Relaxed structures: MgSe/ZnSe on MgS0.45Se0.55(001)

Each layer is strained to the substrate's lattice, and an alloy is one quasirandom cell.

Bulk MgSe, strained in its (001) plane (MgSe), relaxed in r2SCAN+rVV10:
{"group": "I-4m2", "cell": {"a": 4.105, "c": 6.095}, "sites": [["Mg", "2d", 0, 0.5, 0.75], ["Se", "2b", 0, 0, 0.5]]}

Bulk ZnSe, strained in its (001) plane (ZnSe), relaxed in r2SCAN+rVV10:
{"group": "I-4m2", "cell": {"a": 4.105, "c": 5.448}, "sites": [["Se", "2d", 0, 0.5, 0.75], ["Zn", "2a", 0, 0, 0]]}

A superlattice of the two layers (6 Mg, 12 Se and 6 Zn atoms), relaxed in r2SCAN:
24
Lattice="4.1048 0 0 0 4.1048 0 0 0 34.6273" pbc="T T T"
Mg 0 0 0.833
Se 2.052 0 2.346
Mg 2.052 2.052 3.861
Se 0 2.052 5.377
Mg 0 0 6.894
Se 2.052 0 8.412
Mg 2.052 2.052 9.93
Se 0 2.052 11.449
Mg 0 0 12.969
Se 2.052 0 14.488
Mg 2.052 2.052 16.008
Se 0 2.052 17.524
Zn 0 0 18.896
Se 2.052 0 20.267
Zn 2.052 2.052 21.637
Se 0 2.052 23.005
Zn 0 0 24.371
Se 2.052 0 25.741
Zn 2.053 2.052 27.11
Se 0 2.052 28.478
Zn 0 0 29.847
Se 2.053 0 31.21
Zn 2.052 2.052 32.577
Se 0 2.052 33.946
